Relaxed point defects in La10Bi8O27 (P1)

Each is one defect in a periodic cell, named by the atoms that it adds and removes. Nearby atoms may have rearranged, and its site needn't be the most stable one. Unless it was free, the lattice is the bulk crystal's, which may come from another functional.

Bi in place of one O atom (Bi17La20O53, charge +4, atomic moments summing to 0.8 μB), loosely relaxed in r2SCAN:
90
Lattice="-6.1619 10.1927 -0.0003 -6.1588 3.062 9.7545 10.2822 10.1925 -0.0016" pbc="T T T"
La 2.074 10.129 0.045
La 6.297 10.175 -0.002
La 10.274 10.189 0.001
O -2.092 8.025 0.548
O 6.121 7.98 0.566
O 2.185 7.907 0.73
O 6.193 14.272 0.689
O 4.122 18.108 0.725
O -0.02 4.155 0.789
O -4.086 11.348 0.783
O 0.015 11.333 0.784
O 4.155 11.372 0.758
O 1.929 14.344 0.806
O -2.12 14.396 0.758
O 8.196 11.442 0.852
O -3.913 6.512 2.35
O -0.11 6.631 2.371
O -6.192 10.41 2.431
O 2.055 10.354 2.422
O -2.024 10.455 2.467
O 6.176 10.497 2.502
O -1.883 16.721 2.51
O 1.848 16.73 2.506
Bi 6.173 14.71 2.725
Bi -0.029 4.624 2.791
Bi -2.112 14.706 2.804
Bi 2.045 14.721 2.836
O 4.112 14.998 2.793
Bi 0.014 11.11 2.931
La 2.103 7.892 3.034
La -2.064 8.063 2.963
Bi -4.123 11.127 2.956
Bi 4.094 11.151 2.972
Bi 8.271 11.158 2.995
La 4.098 18.09 2.996
La -0.015 18.287 2.985
O -4.148 15.082 3.212
O -4.156 9.114 3.708
O 4.069 9.185 3.803
O 2.094 19.388 3.804
O 0.036 9.176 3.901
O -2.141 7.337 5.312
O 0.007 17.904 5.318
O -6.222 7.408 5.436
O -3.959 17.497 5.524
O -3.928 11.305 5.804
Bi 0.254 15.874 5.863
O 3.992 11.447 6.101
Bi -4.46 15.552 6.06
Bi -2.245 5.388 6.211
La -4.183 8.698 6.222
Bi -1.946 11.49 6.23
La -0.018 8.464 6.274
Bi 4.083 15.648 6.263
La 2.072 18.934 6.281
La -2.008 19.06 6.302
Bi 2.027 11.977 6.542
Bi -6.123 12.083 6.531
Bi 0.005 22.287 6.517
O -6.305 16.264 6.745
O -4.209 6.145 6.783
O -6.272 10.026 6.828
O 1.751 9.941 6.911
O 1.987 16.477 6.864
O 0.141 20.237 6.919
O -1.97 9.586 7.027
O -8.173 12.542 6.999
O -1.277 16.502 7.237
Bi -1.943 14.331 7.395
O 0.198 14.201 7.51
O -4.007 15.497 8.192
O -2.097 12.146 8.277
O -6.225 5.22 8.39
O -8.283 15.484 8.351
O -4.208 8.613 8.618
O -5.882 12.244 8.599
O 2.158 12.213 8.615
O -10.474 12.31 8.581
O 0.013 8.49 8.706
O -8.151 8.628 8.7
O -2.16 18.915 8.662
La -4.147 6.34 9.278
La -6.225 16.481 9.274
La 2.151 16.605 9.295
La -2.053 9.717 9.517
La -6.157 9.857 9.465
La -8.246 13.247 9.497
La -2.154 16.818 9.536
La -4.2 20.03 9.49
La 0.041 20.129 9.498

Bi in place of one O atom (Bi17La20O53, charge -2, atomic moments summing to 0.6 μB), loosely relaxed in r2SCAN:
90
Lattice="-6.1619 10.1927 -0.0003 -6.1588 3.062 9.7545 10.2822 10.1925 -0.0016" pbc="T T T"
O -2.054 7.956 0.518
O 6.14 8.051 0.512
O -2.052 14.573 0.586
O -0.059 4.237 0.688
O 2.053 7.901 0.707
O -4.093 11.319 0.747
O 4.118 18.064 0.711
O -0.086 11.335 0.818
O 4.153 11.326 0.81
O 8.156 11.364 0.825
O 6.112 14.357 0.753
O 2.132 14.346 0.909
O -3.952 6.551 2.308
O 4.197 6.729 2.333
O -0.048 6.596 2.425
O -6.243 10.294 2.398
O -2.047 10.305 2.421
O 1.841 16.807 2.411
O 2.002 10.423 2.454
O 6.166 10.505 2.529
Bi -1.422 14.911 2.574
Bi -0.425 4.558 2.721
Bi 6.233 14.736 2.78
Bi -4.127 10.953 2.919
Bi -0.066 11.098 2.944
Bi 2.12 14.821 2.907
La 2.053 7.934 3.022
La -2.055 7.953 2.963
Bi 8.233 11.112 2.955
Bi 4.093 11.19 2.96
La 4.12 17.98 3.012
La -0.021 18.311 2.956
O 4.146 15.306 3.214
O 4.063 9.212 3.743
O -4.154 8.917 3.779
Bi -3.771 13.965 3.833
O 0 9.156 3.855
O 2.064 19.352 3.854
O -0.073 17.666 5.341
O -2.102 7.409 5.379
O 2.098 7.534 5.44
O -6.152 7.384 5.495
O -4.094 11.191 6.062
O 4.088 11.328 6.076
La -4.117 8.75 6.234
La 2.016 18.7 6.247
La -2.036 19.046 6.228
Bi -2.092 5.439 6.315
La -0.021 8.556 6.291
Bi -0.096 15.614 6.281
Bi 4.147 15.606 6.293
Bi -2.047 11.91 6.422
Bi -4.073 15.782 6.418
Bi -6.155 12 6.474
Bi 2.04 12.104 6.458
Bi 0.006 22.218 6.468
O 2.031 16.252 6.755
O -4.113 6.145 6.871
O -6.451 9.967 6.879
O 1.712 10.088 6.865
O -6.227 16.387 6.888
O -2.043 16.47 6.908
O 0.232 20.174 6.861
O -1.855 9.861 7.008
O -8.209 12.704 7.032
O -0.018 12.976 6.971
O -6.18 5.212 8.442
O -0.027 15.545 8.418
O -10.512 12.23 8.542
O -5.914 12.25 8.543
O -2.312 12.289 8.474
O 2.253 12.298 8.54
O -8.236 15.483 8.456
O -4.188 8.645 8.609
O -4.102 15.442 8.62
O -2.09 18.887 8.59
O -8.275 8.534 8.668
O 0.162 8.557 8.722
La -4.122 6.376 9.348
La -6.159 16.544 9.338
La 2.041 16.513 9.275
La -2.065 16.605 9.34
La -6.194 9.826 9.439
La -8.238 13.214 9.441
La -0.038 13.267 9.393
La -2.108 9.871 9.476
La 0.008 20.029 9.465
La -4.149 20.076 9.451
La 4.106 13.231 9.735
La -4.109 13.271 9.748

Bi in place of one La atom (Bi17La19O54, charge +2), loosely relaxed in r2SCAN:
90
Lattice="-6.1619 10.1927 -0.0003 -6.1588 3.062 9.7545 10.2822 10.1925 -0.0016" pbc="T T T"
La -6.136 10.214 0.03
O 6.07 8.113 0.51
O -2.088 7.984 0.601
O 2.01 7.901 0.662
O -2.084 14.458 0.713
O 4.247 18.068 0.735
O 0.008 4.225 0.754
O 4.13 11.239 0.771
O 8.233 11.312 0.813
O 2.085 14.297 0.84
O 6.071 14.377 0.813
O -4.074 11.414 0.863
O -0.043 11.43 0.878
O 1.841 16.841 2.294
O -0.129 6.593 2.444
O 4.236 6.644 2.382
O 2.004 10.363 2.405
O -3.87 6.502 2.493
O -6.142 10.385 2.479
O -2.03 10.448 2.494
O 6.142 10.533 2.574
Bi -2.055 14.817 2.739
Bi 0.017 4.574 2.779
Bi 2.044 14.858 2.811
Bi 4.076 11.171 2.945
Bi 6.068 14.704 2.851
La -0.014 18.346 2.947
La 2.04 7.911 2.993
La -2.046 8.046 3.024
Bi -4.13 11.137 3.021
Bi 0.029 11.132 3.005
Bi 8.227 11.161 2.961
La 4.122 18.093 3.046
O -4.095 14.999 3.168
O 4.069 15.28 3.152
O -4.121 9.136 3.787
O 4.049 9.212 3.83
O 2.077 19.368 3.827
O 0.027 9.173 3.868
O -0.041 17.596 5.346
O 2.051 7.347 5.393
O -2.072 7.481 5.441
O -6.151 7.465 5.485
O 4.333 12.254 5.741
O -8.435 12.276 5.83
O -4.128 11.352 6.158
Bi -0.025 15.627 6.238
La -2.101 18.751 6.232
Bi -2.091 5.497 6.269
La 0.028 8.58 6.286
La -4.117 8.795 6.264
Bi -4.138 15.579 6.261
Bi 4.157 15.648 6.264
La 2.039 18.736 6.267
Bi -6.146 11.992 6.478
Bi -2.021 12.024 6.464
Bi 2.056 12.051 6.489
Bi -0.005 22.064 6.58
O 2.031 9.972 6.736
O -4.099 6.214 6.831
O -2.102 16.318 6.772
O 2.053 16.305 6.752
O -6.17 16.359 6.807
O -6.42 9.982 6.939
O -1.836 9.997 6.906
O -0.025 20.057 6.954
O 0.075 12.517 7.188
O -6.168 5.218 8.424
O -8.213 15.411 8.405
O -4.135 15.387 8.42
O -0.033 15.564 8.351
O 2.522 12.142 8.49
O -10.255 12.388 8.549
O -6.179 12.361 8.541
O -2.25 12.357 8.524
O -4.123 8.665 8.605
O -2.139 18.772 8.61
O -8.269 8.528 8.695
O 0.095 8.606 8.694
La -4.125 6.384 9.268
La 2.029 16.437 9.262
La -6.149 16.543 9.275
La -2.083 16.5 9.279
Bi -0.173 13.187 9.437
La -4.043 20.046 9.435
La -6.231 9.823 9.486
La -2.078 9.846 9.459
La 0.039 19.923 9.614
La -4.169 13.247 9.726
La -8.213 13.32 9.744

O in place of one Bi atom (Bi15La20O55, charge -4, atomic moments summing to 0.9 μB), loosely relaxed in r2SCAN:
90
Lattice="-6.1619 10.1927 -0.0003 -6.1588 3.062 9.7545 10.2822 10.1925 -0.0016" pbc="T T T"
La -6.153 10.195 0.001
O -2.006 7.98 0.539
O 6.129 8.022 0.515
O 2.054 7.758 0.639
O -2.095 14.371 0.736
O 4.161 18.104 0.719
O -0.066 4.17 0.795
O -0.095 11.209 0.78
O 4.208 11.237 0.755
O -4.093 11.337 0.806
O 8.201 11.392 0.841
O 6.064 14.347 0.761
O 2.073 14.018 1.117
O 1.901 16.753 2.295
O -3.917 6.549 2.358
O 4.202 6.546 2.433
O -6.194 10.384 2.439
O 2.051 10.462 2.432
O -0.065 6.562 2.461
O -2.089 10.477 2.497
O 6.231 10.493 2.49
Bi -2.044 14.711 2.748
Bi -0.007 4.545 2.819
Bi 6.138 14.749 2.759
Bi -0.011 11.149 2.89
Bi 4.135 11.19 2.882
La 0.001 18.277 2.907
La 2.071 7.994 2.993
La -2.042 8.071 2.956
Bi -4.124 11.138 2.979
Bi 8.24 11.137 2.962
O -4.109 14.48 3.024
Bi 2.071 14.815 2.971
La 4.129 18.06 2.981
O 4.136 15.175 3.263
O 4.14 9.209 3.619
O -4.16 9.107 3.693
O -0.015 9.205 3.74
O 2.107 19.343 3.785
O -2.184 7.385 5.245
O 2.142 7.797 5.184
O 0.062 17.632 5.214
O -6.139 7.395 5.397
O -4.081 11.215 5.99
O 4.094 11.308 6.037
Bi -2.12 5.415 6.238
La -4.068 8.762 6.196
Bi -0.132 15.686 6.241
La 2.039 18.719 6.226
La -2.177 18.932 6.18
La 0.164 8.376 6.265
Bi 4.148 15.64 6.285
Bi -2 11.873 6.408
Bi -0.012 22.205 6.431
Bi -6.144 11.998 6.457
Bi 2.068 12.156 6.464
O -6.407 9.945 6.839
O 1.684 10.17 6.845
O -6.373 16.283 6.759
O 2.063 16.312 6.769
O -1.922 16.589 6.803
O 0.293 20.189 6.83
O -4.152 6.213 6.855
O -1.793 9.836 6.877
O -8.202 12.634 7.018
O -0.006 12.788 6.998
O -4.373 17.962 8.138
O -6.184 5.204 8.44
O -8.322 15.403 8.403
O 0 15.478 8.392
O -2.27 12.149 8.468
O -5.915 12.175 8.523
O -10.528 12.259 8.507
O 2.303 12.325 8.549
O -4.153 8.608 8.563
O -1.931 18.97 8.602
O -8.247 8.517 8.666
O -4.078 15.173 8.652
O -0.101 8.579 8.828
La -5.987 16.37 9.114
La -2.27 16.541 9.091
La 2.005 16.488 9.248
La -4.106 6.344 9.303
La -4.12 20.018 9.341
La -6.162 9.831 9.422
La -2.068 9.805 9.445
La -8.234 13.211 9.407
La -0.039 13.24 9.384
La -0.003 20.021 9.403
La -4.064 13.204 9.699
